Relaxed surfaces of CoNi2 (R-3m)

Miller indices refer to the conventional cell with roughly a = 2.5 Å, c = 18.3 Å. A slab's termination, or an adsorbate's site, needn't be the most stable one. Unless it was free, the lattice is the bulk crystal's, which may come from another functional.

A (0001) slab (3 Co and 6 Ni atoms, net moment 10.1 μB), relaxed in r2SCAN:
9
Lattice="2.4556 0 0 -1.2278 2.1266 0 0 0 30.2408" pbc="T T F"
Ni 0 0 7.027
Co 0 1.418 9.022
Ni 1.228 0.709 11.053
Ni 0 1.418 13.095
Co 1.228 0.709 15.12
Ni 0 0 17.146
Ni 1.228 0.709 19.187
Co 0 0 21.218
Ni 0 1.418 23.214

A (10-11) slab (5 Co and 10 Ni atoms, net moment 16.8 μB), relaxed in r2SCAN:
15
Lattice="2.4556 0 0 -1.2278 6.1282 0 0 0 23.4096" pbc="T T F"
Ni 0 4.047 7.11
Co 1.228 6.117 7.547
Ni 1.228 2.079 7.912
Ni 1.228 4.273 9.148
Co 1.228 0.258 9.58
Ni 0 2.334 10.046
Ni 0 4.53 11.244
Co 0 0.492 11.705
Ni 1.228 2.582 12.165
Ni 1.228 4.778 13.364
Co 1.228 0.726 13.83
Ni 0 2.839 14.262
Ni 0 5.034 15.497
Co 0 0.995 15.863
Ni 1.228 3.065 16.299

A (10-14) slab (6 Co and 12 Ni atoms, net moment 20 μB), relaxed in r2SCAN:
18
Lattice="2.4556 0 0 0 6.7151 0 0 0 24.0823" pbc="T T F"
Ni 0 6.125 7.071
Co 1.228 4.013 7.27
Ni 0 1.904 7.457
Ni 1.228 0.353 8.928
Co 0 4.93 9.13
Ni 1.228 2.779 9.357
Ni 0 1.237 10.869
Co 1.228 5.812 11.078
Ni 0 3.682 11.285
Ni 1.228 2.135 12.797
Co 0 0.006 13.005
Ni 1.228 4.58 13.214
Ni 0 3.038 14.725
Co 1.228 0.887 14.952
Ni 0 5.464 15.154
Ni 1.228 3.913 16.625
Co 0 1.804 16.813
Ni 1.228 6.407 17.011

A (10-17) slab (7 Co and 14 Ni atoms, net moment 23.3 μB), relaxed in r2SCAN:
21
Lattice="2.4556 0 0 -1.2278 7.8534 0 0 0 25.368" pbc="T T F"
Ni 1.228 3.084 7.12
Co 0 1.113 7.82
Ni 0 6.982 8.49
Ni 0 4.519 8.616
Co 1.228 2.495 9.383
Ni 0 0.447 10.131
Ni 1.228 5.829 10.285
Co 0 3.834 11.033
Ni 1.228 1.808 11.764
Ni 0 7.178 11.959
Co 1.228 5.166 12.684
Ni 0 3.154 13.409
Ni 0 0.67 13.604
Co 0 6.498 14.335
Ni 1.228 4.502 15.083
Ni 1.228 2.031 15.237
Co 1.228 7.836 15.985
Ni 0 5.813 16.752
Ni 0 3.35 16.878
Co 1.228 1.365 17.548
Ni 1.228 7.248 18.248
